Relaxed structures from a DFT study of an O vacancy near the interface of orthorhombic Hf0.5Zr0.5O2(100) on amorphous SiO2

They can include metastable forms and reference structures, such as a clean host or a free molecule. Learned potentials proposed many of the starting structures, and made any amorphous part.

A periodic cell (Hf25O173Si37Zr25, charge +1, net moment 1 μB), relaxed in r2SCAN:
260
Lattice="11.3069 0 0 0.0483 11.343 0 0 0 25.8547" pbc="T T T"
O 2.706 5.715 0.034
O 9.648 8.059 0.04
O 11.101 10.367 0.079
O 6.703 1.129 0.159
O 4.459 7.835 0.205
O 2.408 10.769 0.182
O 9.286 1.948 0.304
O 0.361 6.9 0.345
O 7.032 8.756 0.287
O 4.91 4.261 0.397
Zr 2.303 2.041 1.047
Zr 9.102 4.171 0.952
Hf 1.055 5.117 1.242
Zr 4.518 5.977 1.233
Zr 11.248 8.684 1.234
Zr 6.806 10.737 1.24
Hf 5.866 2.868 1.346
Hf 8.178 7.436 1.397
Hf 3.571 9.597 1.371
Hf 10.424 0.675 1.457
O 8.751 10.772 1.707
O 4.194 1.705 1.79
O 6.471 6.303 1.816
O 1.894 8.504 1.8
O 10.865 3.736 1.914
O 7.631 3.398 2.425
O 0.884 1.154 2.499
O 5.316 10.19 2.46
O 1.946 3.478 2.633
O 3.057 5.668 2.566
O 8.807 5.689 2.598
O 9.867 7.988 2.59
O 6.454 1.101 2.729
O 10.991 10.306 2.717
O 4.147 8 2.754
O 5.214 4.108 3.018
O 0.625 6.225 2.992
O 7.453 8.729 2.982
O 2.979 10.807 3.012
O 9.725 1.656 3.135
Zr 6.982 5.185 3.647
Zr 4.625 0.647 3.674
Zr 0.177 2.91 3.72
Zr 2.403 7.424 3.682
Zr 9.22 9.764 3.746
Hf 7.901 1.893 4.031
Hf 3.387 4.158 4.045
Hf 5.654 8.658 4.028
Hf 1.197 10.972 4.029
Hf 10.202 6.397 4.072
O 3.47 2.074 4.492
O 5.785 6.599 4.494
O 1.214 8.876 4.479
O 8.031 11.168 4.524
O 10.279 4.332 4.553
O 5.022 10.421 5.047
O 0.463 1.343 5.083
O 7.251 3.638 5.067
O 2.725 5.886 5.101
O 9.52 8.174 5.09
O 8.418 5.905 5.242
O 6.122 1.377 5.314
O 1.642 3.619 5.303
O 3.909 8.15 5.308
O 10.692 10.45 5.287
O 4.641 4.323 5.744
O 0.152 6.601 5.729
O 6.926 8.879 5.71
O 2.445 11.148 5.719
O 9.126 2.08 5.769
Zr 2.281 1.872 6.343
Zr 9.062 4.153 6.336
Zr 4.545 6.41 6.33
Zr 0.043 8.7 6.311
Zr 6.817 10.973 6.318
Hf 8.085 7.49 6.637
Hf 3.617 9.751 6.647
Hf 10.321 0.697 6.655
Hf 5.821 2.956 6.687
Hf 1.316 5.201 6.689
O 6.397 6.29 7.134
O 1.895 8.618 7.136
O 4.116 1.799 7.203
O 10.912 4.039 7.19
O 8.653 10.872 7.169
O 0.799 1.185 7.636
O 7.592 3.492 7.742
O 3.105 5.72 7.702
O 9.872 8.007 7.662
O 5.381 10.291 7.673
O 8.748 5.75 7.865
O 4.244 8.041 7.897
O 11.006 10.279 7.85
O 6.513 1.217 7.956
O 1.962 3.452 7.976
O 7.487 8.606 8.349
O 9.739 1.801 8.434
O 5.207 4.008 8.442
O 0.725 6.323 8.369
O 3.033 10.882 8.391
Zr 2.481 7.484 8.921
Zr 9.188 9.788 8.917
Zr 4.738 0.7 8.988
Zr 0.159 2.938 8.993
Zr 6.918 5.275 8.958
Hf 10.184 6.476 9.213
Hf 1.19 10.884 9.177
Hf 5.675 8.751 9.32
Hf 7.907 1.981 9.368
Hf 3.398 4.087 9.394
O 5.668 6.656 9.71
O 1.178 8.825 9.653
O 10.286 4.406 9.836
O 8.211 11.314 9.935
O 3.494 2.012 10.002
O 0.596 1.267 10.157
O 2.712 5.878 10.287
O 9.588 8.208 10.252
O 5.135 10.513 10.256
O 7.29 3.752 10.437
O 8.393 6.024 10.426
O 10.677 10.441 10.387
O 6.156 1.516 10.606
O 3.882 8.255 10.581
O 1.584 3.599 10.663
O 11.291 6.593 11.04
O 7.004 8.98 10.955
O 4.645 4.335 11.077
O 2.211 10.868 11.149
O 9.149 2.237 11.154
Zr 9.04 4.32 11.526
Zr 4.442 6.448 11.5
Zr 0.127 8.719 11.471
Zr 2.17 1.595 11.553
Hf 10.026 0.469 11.72
Zr 6.759 11 11.656
Hf 1.218 5.326 11.893
Hf 8.227 7.6 11.869
Hf 5.913 3.092 12.132
O 6.381 6.389 12.188
O 1.826 8.24 12.287
Hf 3.336 9.55 12.329
O 10.876 4.023 12.534
O 8.48 11.127 12.579
O 0.275 1.521 12.672
O 3.001 5.827 12.88
O 9.895 8.216 12.894
O 3.494 0.975 12.95
O 8.793 5.846 13.01
O 5.195 10.379 13.045
O 10.984 10.361 12.978
O 6.108 1.282 13.1
O 7.478 3.834 13.25
O 4.62 7.752 13.239
O 1.928 3.281 13.296
Si 0.303 2.925 13.455
O 4.561 3.435 13.606
Si 6.115 7.248 13.614
O 7.291 8.308 13.555
Si 4.832 0.488 13.739
O 0.796 5.853 13.832
Si 10.337 9.3 14.043
Si 7.854 5.172 14.179
O 2.712 9.862 14.195
Si 3.194 3.502 14.425
Si 2.279 6.118 14.38
O 6.534 6.038 14.659
O 0.313 8.735 14.831
O 11.098 2.762 14.924
O 9.175 9.581 15.129
O 2.9 4.872 15.22
O 2.536 7.444 15.238
Si 1.881 8.933 15.211
O 4.832 0.592 15.352
O 2.936 2.307 15.49
O 8.784 4.963 15.478
O 0.478 0.307 15.902
Si 11.196 1.778 16.207
Si 4.186 1.719 16.333
O 9.604 7.334 16.435
O 9.663 1.502 16.621
O 5.147 3.021 16.571
Si 9.219 8.908 16.622
Si 9.511 5.745 16.714
O 1.785 9.556 16.722
O 10.907 5.004 17.087
Si 0.539 10.521 17.101
O 0.678 2.648 17.32
O 7.634 2.916 17.308
O 10.431 9.726 17.338
O 7.797 9.018 17.448
O 3.812 1.119 17.791
Si 6.173 3.371 17.776
Si 8.855 2.061 17.892
O 8.7 5.533 18.071
Si 11.189 3.792 18.152
O 6.194 4.935 18.216
O 0.668 0.101 18.433
O 8.328 0.801 18.739
O 9.847 3.048 18.717
Si 7.097 8.775 18.925
O 5.772 2.389 19.007
Si 7.43 5.672 19.008
Si 4.358 1.63 19.236
O 5.482 8.906 19.239
O 7.31 7.236 19.338
O 0.715 4.28 19.424
O 0.731 9.249 19.572
O 1.521 6.763 19.724
O 3.381 2.704 19.944
O 7.824 9.831 19.913
Si 0.374 10.789 19.869
Si 8.606 11.236 20.047
O 4.589 0.422 20.259
O 10.158 10.958 20.305
O 7.7 4.917 20.409
Si 1.571 8.208 20.437
Si 1.269 5.348 20.469
O 3.103 8.726 20.523
Si 4.713 8.66 20.671
O 5.225 4.404 20.913
O 1.233 0.067 21.034
Si 3.784 3.74 21.128
O 2.678 4.892 21.097
O 8.044 0.729 21.31
O 5.065 7.272 21.44
Si 6.686 4.509 21.592
O 0.28 5.601 21.73
O 5.209 9.784 21.729
O 0.736 8.158 21.843
Si 4.773 11.326 21.814
O 7.151 3.099 22.19
Si 7.264 1.522 22.441
Si 1.755 0.412 22.499
O 3.326 0.081 22.594
O 5.819 0.838 22.631
O 3.872 2.993 22.563
O 6.621 5.652 22.749
Si 0.42 6.852 22.761
O 1.516 1.968 22.858
Si 5.437 6.745 22.925
Si 2.656 2.835 23.637
O 4.212 6.006 23.693
O 10.435 6.834 23.724
O 1.743 6.852 23.698
O 1.064 10.9 23.67
O 8.128 1.395 23.814
O 2.071 4.32 23.843
O 5.906 8.003 23.862
Si 2.723 5.725 24.263
O 3.076 2.193 25.039
Si 1.052 11.162 25.248
Si 7.913 1.956 25.286
Si 10.234 6.509 25.313
Si 5.627 8.673 25.292
O 7.428 3.463 25.626
O 10.758 4.872 25.635
O 5.129 10.181 25.672
O 0.595 1.3 25.811
O 8.671 5.942 25.823

A periodic cell (Hf25O173Si37Zr25, charge +2), relaxed in r2SCAN:
260
Lattice="11.3069 0 0 0.0483 11.343 0 0 0 25.8547" pbc="T T T"
O 9.711 7.974 0.029
O 11.174 10.198 0.039
O 6.768 1.076 0.173
O 0.465 6.834 0.188
O 4.584 7.798 0.174
O 2.453 10.706 0.226
O 9.351 1.892 0.279
O 4.96 4.187 0.337
O 7.117 8.763 0.264
Zr 9.127 4.149 0.94
Hf 1.119 5.038 1.032
Zr 2.398 1.802 1.071
Zr 4.588 5.921 1.185
Zr 11.319 8.549 1.243
Hf 5.919 2.814 1.326
Zr 6.855 10.703 1.286
Hf 10.463 0.58 1.428
Hf 8.205 7.394 1.376
Hf 3.65 9.529 1.39
O 8.805 10.723 1.701
O 4.267 1.611 1.793
O 6.517 6.254 1.793
O 1.97 8.428 1.751
O 10.941 3.752 1.85
O 7.667 3.346 2.407
O 3.043 5.601 2.419
O 0.929 1.07 2.466
O 2.023 3.371 2.485
O 5.361 10.134 2.501
O 8.842 5.635 2.567
O 9.881 7.934 2.568
O 6.502 1.051 2.738
O 4.197 7.919 2.737
O 11.04 10.228 2.693
O 0.639 6.225 2.856
O 5.241 4.089 2.955
O 7.485 8.693 2.961
O 3.021 10.775 2.985
O 9.785 1.631 3.078
Zr 7.029 5.134 3.635
Zr 2.418 7.347 3.624
Zr 4.685 0.587 3.708
Zr 0.227 2.868 3.65
Zr 9.263 9.701 3.739
Hf 7.964 1.843 4.02
Hf 3.42 4.1 3.968
Hf 10.26 6.332 4.027
Hf 5.693 8.598 4.035
Hf 1.237 10.907 4.022
O 1.265 8.817 4.443
O 3.509 2.033 4.451
O 10.325 4.271 4.502
O 5.842 6.548 4.475
O 8.091 11.124 4.516
O 0.498 1.298 5.038
O 7.285 3.583 5.037
O 2.78 5.819 5.013
O 9.569 8.111 5.066
O 5.061 10.365 5.064
O 1.673 3.576 5.225
O 8.468 5.848 5.217
O 6.165 1.321 5.314
O 3.952 8.094 5.296
O 10.74 10.394 5.274
O 9.17 2.035 5.743
O 4.672 4.264 5.686
O 0.222 6.551 5.662
O 6.982 8.841 5.692
O 2.492 11.106 5.693
Zr 2.308 1.832 6.309
Zr 9.09 4.103 6.319
Zr 4.578 6.35 6.3
Zr 0.077 8.644 6.294
Zr 6.858 10.924 6.325
Hf 10.36 0.652 6.639
Hf 8.123 7.437 6.623
Hf 3.657 9.698 6.642
Hf 5.838 2.912 6.676
Hf 1.348 5.147 6.651
O 6.429 6.245 7.106
O 1.925 8.584 7.114
O 4.139 1.751 7.184
O 10.946 3.999 7.152
O 8.686 10.845 7.169
O 0.832 1.143 7.601
O 3.121 5.686 7.648
O 9.905 7.962 7.64
O 7.614 3.451 7.714
O 5.42 10.246 7.684
O 8.777 5.705 7.85
O 11.034 10.236 7.835
O 1.99 3.412 7.94
O 4.276 7.998 7.881
O 6.529 1.178 7.975
O 0.743 6.283 8.322
O 7.518 8.565 8.336
O 9.762 1.775 8.412
O 5.22 3.981 8.41
O 3.067 10.837 8.376
Zr 6.941 5.237 8.94
Zr 2.505 7.444 8.893
Zr 9.216 9.752 8.914
Zr 4.755 0.651 8.995
Zr 0.178 2.905 8.974
Hf 10.214 6.436 9.199
Hf 1.22 10.842 9.161
Hf 5.701 8.719 9.319
Hf 7.933 1.942 9.373
Hf 3.418 4.04 9.38
O 1.208 8.783 9.641
O 5.694 6.622 9.687
O 10.305 4.374 9.821
O 3.527 1.981 9.998
O 8.281 11.293 9.966
O 0.625 1.232 10.116
O 9.608 8.171 10.24
O 2.728 5.835 10.252
O 5.141 10.477 10.288
O 7.296 3.716 10.414
O 8.41 5.995 10.415
O 10.714 10.399 10.372
O 1.602 3.559 10.643
O 3.892 8.217 10.551
O 6.187 1.466 10.653
O 7.03 8.973 10.949
O 11.322 6.566 11.017
O 9.169 2.224 11.143
O 4.659 4.307 11.062
O 2.252 10.849 11.129
Zr 2.177 1.558 11.545
Zr 9.034 4.299 11.515
Zr 4.451 6.42 11.469
Zr 0.149 8.687 11.46
Hf 10.006 0.432 11.683
Zr 6.739 10.974 11.725
Hf 1.23 5.285 11.877
Hf 8.244 7.582 11.857
Hf 5.891 3.053 12.147
O 6.386 6.412 12.163
O 1.845 8.24 12.292
Hf 3.366 9.528 12.331
O 10.866 4.012 12.52
O 0.273 1.499 12.618
O 8.475 11.135 12.605
O 3.008 5.821 12.854
O 9.903 8.208 12.89
O 3.47 0.987 12.992
O 8.778 5.83 13.015
O 10.996 10.352 12.951
O 5.177 10.397 13.133
O 6.076 1.281 13.183
O 7.442 3.832 13.232
O 4.614 7.776 13.192
O 1.888 3.286 13.298
Si 0.272 2.889 13.425
O 7.294 8.325 13.539
O 4.522 3.429 13.603
Si 6.107 7.276 13.583
Si 4.786 0.508 13.834
O 0.797 5.872 13.794
Si 10.353 9.305 14.026
Si 7.8 5.173 14.16
O 2.704 9.883 14.184
Si 2.276 6.138 14.348
Si 3.153 3.517 14.418
O 6.484 6.055 14.626
O 0.315 8.73 14.829
O 10.996 2.679 14.865
O 9.219 9.635 15.126
O 2.883 4.899 15.203
O 2.547 7.459 15.21
Si 1.883 8.943 15.195
O 4.726 0.66 15.464
O 2.849 2.361 15.517
O 8.668 4.953 15.499
O 0.313 0.272 15.981
Si 11.038 1.758 16.191
Si 4.075 1.827 16.421
O 9.497 7.347 16.405
O 9.49 1.618 16.628
O 5.073 3.115 16.574
Si 9.216 8.94 16.603
Si 9.404 5.764 16.706
O 1.79 9.562 16.711
O 10.812 5.021 17.015
Si 0.53 10.477 17.15
O 0.566 2.619 17.277
O 7.789 9.156 17.386
O 10.449 9.646 17.41
O 7.482 3.065 17.48
Si 6.008 3.598 17.797
Si 8.738 2.19 17.933
O 3.627 1.449 17.954
Si 11.136 3.822 18.068
O 6.068 5.195 18.095
O 8.639 5.57 18.105
O 0.825 11.303 18.515
O 9.808 3.13 18.731
O 8.189 0.93 18.762
Si 7.125 8.924 18.863
Si 7.317 5.82 18.955
O 5.449 2.874 19.143
O 0.818 4.37 19.207
O 5.519 9.135 19.158
O 7.307 7.383 19.269
Si 4.209 1.883 19.422
O 1.501 6.948 19.663
O 7.903 9.901 19.889
Si 8.514 0.016 20.042
Si 0.363 10.93 20.012
O 4.692 0.565 20.189
O 0.626 9.36 20.175
Si 1.174 5.488 20.274
O 10.132 11.235 20.273
O 7.383 5.024 20.359
O 3.185 8.83 20.511
O 3.283 2.638 20.591
Si 1.678 8.251 20.622
Si 4.803 8.866 20.6
O 1.137 0.453 21.092
O 2.541 5.073 21.065
O 7.924 0.785 21.312
O 5.305 7.479 21.288
O 11.315 5.649 21.396
Si 3.534 3.934 21.528
O 5.054 4.346 21.477
Si 6.64 4.608 21.712
O 5.266 9.976 21.698
Si 4.757 0.168 21.763
O 1.217 7.842 22.142
O 7.311 3.255 22.244
O 3.332 0.259 22.477
Si 1.77 0.586 22.547
Si 7.264 1.659 22.451
O 5.73 1.157 22.598
Si 0.381 6.554 22.697
O 6.652 5.822 22.798
Si 5.538 6.999 22.806
O 1.553 2.114 23.097
O 3.254 3.962 23.344
O 4.111 6.444 23.364
O 1.466 5.744 23.577
O 10.415 6.777 23.647
O 1.171 10.909 23.64
O 8.125 1.389 23.798
O 5.982 8.204 23.795
Si 2.966 5.591 24.054
Si 2.447 2.753 24.287
O 3.352 1.7 25.046
Si 1.107 11.025 25.24
Si 7.967 1.907 25.292
Si 10.233 6.463 25.251
Si 5.705 8.71 25.291
O 7.471 3.411 25.624
O 1.772 3.462 25.602
O 10.719 4.844 25.563
O 2.927 5.717 25.643
O 5.173 10.184 25.733
O 0.629 1.149 25.796
O 8.655 5.906 25.787

A periodic cell (Hf25O173Si37Zr25, charge +2), relaxed in r2SCAN:
260
Lattice="11.3069 0 0 0.0483 11.343 0 0 0 25.8547" pbc="T T T"
O 2.68 5.637 0.033
O 6.721 1.126 0.124
O 9.638 8.073 0.05
O 11.128 10.351 0.089
O 4.442 7.808 0.226
O 9.295 1.962 0.295
O 4.962 4.263 0.329
O 0.369 6.939 0.326
O 7.008 8.767 0.277
O 2.418 10.932 0.253
Zr 9.102 4.194 0.93
Zr 2.396 1.732 1.127
Zr 4.519 5.924 1.216
Zr 6.798 10.747 1.224
Hf 5.912 2.873 1.292
Hf 1.032 5.21 1.278
Zr 11.232 8.688 1.262
Hf 10.395 0.666 1.445
Hf 8.159 7.447 1.387
Hf 3.588 9.593 1.384
O 4.297 1.613 1.719
O 8.74 10.768 1.683
O 6.454 6.316 1.803
O 1.888 8.551 1.786
O 10.882 3.805 1.91
O 2.002 3.431 2.378
O 7.628 3.417 2.398
O 0.847 1.141 2.502
O 3.013 5.692 2.549
O 5.317 10.2 2.467
O 8.791 5.698 2.58
O 9.842 7.987 2.599
O 6.492 1.104 2.713
O 10.963 10.311 2.729
O 4.125 8.042 2.769
O 5.188 4.134 2.938
O 0.601 6.277 2.958
O 7.444 8.733 2.974
O 2.966 10.902 2.952
O 9.724 1.694 3.106
Zr 6.973 5.192 3.629
Zr 4.676 0.647 3.688
Zr 0.173 2.916 3.677
Zr 2.412 7.444 3.705
Zr 9.204 9.759 3.76
Hf 7.908 1.906 4.023
Hf 3.383 4.159 3.994
Hf 5.66 8.657 4.033
Hf 1.186 10.973 4.038
Hf 10.169 6.402 4.077
O 3.452 2.082 4.403
O 10.269 4.324 4.523
O 5.774 6.601 4.474
O 1.222 8.895 4.472
O 8.035 11.182 4.519
O 7.236 3.643 5.041
O 5.016 10.42 5.041
O 0.447 1.352 5.063
O 2.723 5.887 5.079
O 9.51 8.175 5.095
O 1.629 3.631 5.201
O 8.41 5.905 5.225
O 6.111 1.38 5.289
O 3.904 8.148 5.309
O 10.693 10.448 5.291
O 4.625 4.312 5.682
O 0.155 6.606 5.692
O 6.93 8.887 5.699
O 2.451 11.162 5.695
O 9.114 2.08 5.76
Zr 2.269 1.884 6.31
Zr 9.056 4.149 6.33
Zr 4.537 6.405 6.323
Zr 11.341 8.703 6.32
Zr 6.819 10.981 6.321
Hf 8.077 7.491 6.643
Hf 3.612 9.757 6.65
Hf 10.315 0.702 6.655
Hf 5.809 2.962 6.673
Hf 1.311 5.204 6.668
O 6.391 6.284 7.113
O 1.888 8.628 7.123
O 4.104 1.792 7.158
O 10.914 4.037 7.155
O 8.649 10.873 7.16
O 0.806 1.188 7.613
O 7.584 3.495 7.722
O 3.097 5.724 7.679
O 9.87 8.006 7.656
O 5.381 10.292 7.663
O 10.997 10.286 7.85
O 6.501 1.227 7.933
O 1.962 3.459 7.924
O 8.745 5.75 7.85
O 4.238 8.043 7.885
O 0.718 6.324 8.335
O 7.481 8.602 8.337
O 9.737 1.808 8.417
O 5.192 4.013 8.404
O 3.028 10.878 8.378
Zr 2.476 7.487 8.915
Zr 9.18 9.79 8.923
Zr 4.732 0.701 8.978
Zr 0.161 2.941 8.978
Zr 6.916 5.273 8.951
Hf 10.183 6.475 9.208
Hf 1.187 10.885 9.176
Hf 5.668 8.752 9.317
Hf 7.903 1.981 9.362
Hf 3.39 4.087 9.383
O 1.169 8.826 9.641
O 5.665 6.654 9.691
O 10.281 4.403 9.814
O 8.192 11.315 9.91
O 3.48 2.013 9.971
O 0.588 1.272 10.142
O 9.584 8.208 10.243
O 5.126 10.518 10.243
O 2.707 5.88 10.268
O 7.286 3.754 10.419
O 8.391 6.023 10.412
O 10.67 10.445 10.386
O 6.147 1.52 10.591
O 1.581 3.603 10.632
O 3.878 8.254 10.564
O 6.999 8.983 10.939
O 11.29 6.592 11.021
O 9.142 2.235 11.14
O 4.64 4.332 11.052
O 2.207 10.873 11.139
Zr 2.168 1.597 11.544
Zr 9.036 4.32 11.518
Zr 4.437 6.448 11.487
Zr 0.12 8.72 11.47
Hf 10.031 0.473 11.724
Zr 6.749 11.004 11.65
Hf 1.216 5.327 11.884
Hf 8.222 7.601 11.863
Hf 5.908 3.096 12.131
O 6.372 6.392 12.173
O 1.823 8.239 12.271
Hf 3.333 9.549 12.331
O 10.876 4.022 12.516
O 8.474 11.13 12.56
O 0.281 1.526 12.665
O 3.495 0.989 12.936
O 2.999 5.833 12.865
O 9.89 8.218 12.885
O 8.788 5.848 12.997
O 5.188 10.388 13.039
O 10.976 10.362 12.976
O 6.105 1.288 13.092
O 7.478 3.839 13.236
O 4.614 7.762 13.219
O 1.931 3.294 13.274
Si 0.307 2.934 13.447
O 7.283 8.314 13.538
O 4.56 3.447 13.594
Si 6.108 7.253 13.602
Si 4.827 0.498 13.738
O 0.795 5.859 13.815
Si 10.329 9.298 14.043
Si 7.852 5.177 14.173
O 2.7 9.869 14.183
Si 3.191 3.51 14.416
Si 2.276 6.126 14.37
O 6.527 6.043 14.644
O 0.308 8.732 14.822
O 11.115 2.779 14.919
O 9.168 9.577 15.126
O 2.895 4.881 15.208
O 2.535 7.453 15.223
Si 1.874 8.94 15.208
O 4.82 0.604 15.35
O 2.928 2.315 15.478
O 8.778 4.975 15.472
O 0.472 0.324 15.907
Si 11.193 1.797 16.207
Si 4.171 1.73 16.337
O 9.601 7.34 16.445
O 9.653 1.538 16.601
O 5.132 3.031 16.573
Si 9.216 8.914 16.627
Si 9.498 5.75 16.719
O 1.78 9.566 16.714
O 10.893 5.01 17.095
Si 0.537 10.536 17.102
O 0.671 2.661 17.328
O 7.613 2.927 17.319
O 10.428 9.741 17.334
O 7.795 9.022 17.452
O 3.79 1.136 17.796
Si 6.151 3.382 17.783
Si 8.845 2.072 17.883
O 8.676 5.529 18.068
Si 11.177 3.801 18.161
O 6.168 4.945 18.229
O 0.679 0.107 18.439
O 8.331 0.793 18.71
O 9.835 3.051 18.721
Si 7.099 8.779 18.93
O 5.743 2.404 19.015
Si 7.413 5.676 19.014
Si 4.348 1.617 19.249
O 5.485 8.907 19.248
O 7.312 7.24 19.348
O 0.698 4.294 19.435
O 0.73 9.251 19.568
O 1.551 6.766 19.742
O 7.83 9.835 19.915
Si 0.377 10.792 19.87
O 3.364 2.64 20.026
Si 8.611 11.241 20.026
O 4.616 0.388 20.241
O 10.163 10.972 20.301
O 7.671 4.918 20.416
Si 1.582 8.221 20.435
Si 1.27 5.353 20.479
O 3.106 8.757 20.524
Si 4.713 8.662 20.675
O 5.205 4.352 20.965
O 1.231 0.059 21.053
O 2.662 4.862 21.117
Si 3.76 3.704 21.186
O 8.047 0.753 21.276
O 5.034 7.261 21.441
Si 6.677 4.502 21.61
O 0.28 5.629 21.737
O 5.218 9.773 21.747
O 0.75 8.184 21.845
Si 4.796 11.319 21.803
O 7.177 3.11 22.224
Si 7.283 1.526 22.424
Si 1.773 0.39 22.511
O 3.351 0.104 22.592
O 5.833 0.848 22.617
O 3.82 2.999 22.654
O 6.595 5.649 22.763
Si 0.415 6.885 22.759
O 1.485 1.923 22.939
Si 5.401 6.729 22.923
Si 2.571 2.869 23.687
O 4.171 5.989 23.693
O 1.721 6.888 23.73
O 10.422 6.872 23.715
O 1.123 10.849 23.695
O 8.16 1.372 23.793
O 1.965 4.351 23.817
O 5.864 7.987 23.867
Si 2.678 5.726 24.255
O 2.936 2.363 25.18
Si 7.939 1.951 25.253
Si 10.225 6.54 25.298
Si 5.595 8.654 25.294
Si 1.039 11.182 25.251
O 7.448 3.458 25.595
O 10.766 4.912 25.638
O 5.076 10.161 25.679
O 0.561 1.31 25.818
O 8.662 5.955 25.805
